Relaxed structures: Im-3m Na(100) on I-4 Ni3P(110)

3 cells of Na(100) on 2 of Ni3P(110), with [001] along [001]; the film is strained by +3.2% and −0.3% in the plane and −1.8% along its normal. The learned potential PET-MAD placed the film on the substrate, for up to three pairs of terminations. DFT then relaxed up to 6 Å on each side of the interface, with the rest of the substrate held and the rest of the film rigid, and the same atoms of each slab alone.

The interface (Na18Ni48P16), relaxed in r2SCAN+rVV10:
82
Lattice="4.317 0 0 0 12.5079 0 0 0 35.84" pbc="T T F"
Ni 3.353 5.364 6.521
Ni 1.195 11.618 6.521
Ni 0.021 2.955 6.565
Ni 2.179 9.209 6.565
P 1.187 4.735 6.693
P 3.345 10.989 6.693
Ni 3.261 0.662 6.802
Ni 1.103 6.916 6.802
P 1.118 1.201 7.115
P 3.276 7.455 7.115
Ni 2.256 3.033 7.596
Ni 0.097 9.287 7.596
Ni 4.301 4.324 8.648
Ni 2.167 5.586 8.589
Ni 2.142 10.578 8.648
Ni 0.008 11.839 8.589
Ni 4.306 1.933 8.952
Ni 2.148 8.187 8.952
Ni 2.145 0.707 9.08
Ni 4.303 6.961 9.08
Ni 2.201 3.341 9.981
Ni 0.042 9.594 9.981
P 0.994 5.221 10.312
P 3.153 11.475 10.312
P 1.157 1.642 10.843
P 3.316 7.896 10.843
Ni 3.159 5.622 10.89
Ni 1 11.876 10.89
Ni 4.296 3.453 11.209
Ni 2.137 9.707 11.209
Ni 3.338 1.045 11.268
Ni 1.18 7.299 11.268
Ni 2.152 2.833 12.584
Ni 1.176 5.223 12.588
Ni 4.311 9.092 12.579
Ni 3.331 11.481 12.59
Ni 0.996 0.67 12.944
Ni 3.163 6.923 12.934
P 3.318 4.64 12.999
P 1.159 10.898 12.998
P 3.165 1.08 13.533
P 1.012 7.334 13.516
Ni 2.213 9.206 13.847
Ni 0.054 2.946 13.853
Ni 4.302 5.608 14.756
Ni 2.144 11.87 14.759
Ni 2.129 4.351 14.876
Ni 4.285 10.616 14.87
Ni 2.126 1.973 15.207
Ni 4.28 8.232 15.169
Ni 0 0.712 15.302
Ni 2.162 6.964 15.27
Ni 0.057 3.336 16.222
Ni 2.229 9.607 16.22
P 3.206 5.178 16.681
P 1.036 11.452 16.677
Ni 1.046 5.695 17.09
P 1.138 7.872 17.097
Ni 3.165 11.958 17.118
P 3.289 1.63 17.159
Ni 2.137 3.411 17.318
Ni 0 9.669 17.271
Ni 1.116 1.029 17.424
Ni 3.308 7.258 17.374
Na 4.313 3.866 19.085
Na 2.291 9.479 19.163
Na 0.198 11.843 19.533
Na 2.028 6.29 19.787
Na 2.262 1.804 20.087
Na 2.34 11.09 22.174
Na 0.091 8.362 22.471
Na 4.237 4.813 22.827
Na 0.11 1.207 23.101
Na 2.17 2.971 25.303
Na 2.17 7.14 25.303
Na 2.17 11.31 25.303
Na 0.011 0.889 27.319
Na 0.011 5.059 27.319
Na 0.011 9.228 27.319
Na 2.174 2.977 29.418
Na 2.174 7.146 29.418
Na 2.174 11.315 29.418

The strained slab of Im-3m Na(100) alone (Na18), relaxed in r2SCAN+rVV10:
18
Lattice="4.317 0 0 0 12.5079 0 0 0 24" pbc="T T F"
Na 0.002 0.91 6.766
Na 0 5.083 6.765
Na 0.005 9.246 6.766
Na 2.156 2.995 8.917
Na 2.161 7.163 8.922
Na 2.162 11.332 8.921
Na 0.001 0.911 11.002
Na 0.001 5.076 11.003
Na 0.002 9.247 11.005
Na 2.162 2.993 13.021
Na 2.162 7.162 13.021
Na 2.162 11.332 13.021
Na 0.003 0.911 15.037
Na 0.003 5.08 15.037
Na 0.003 9.25 15.037
Na 2.166 2.998 17.136
Na 2.166 7.168 17.136
Na 2.166 11.337 17.136
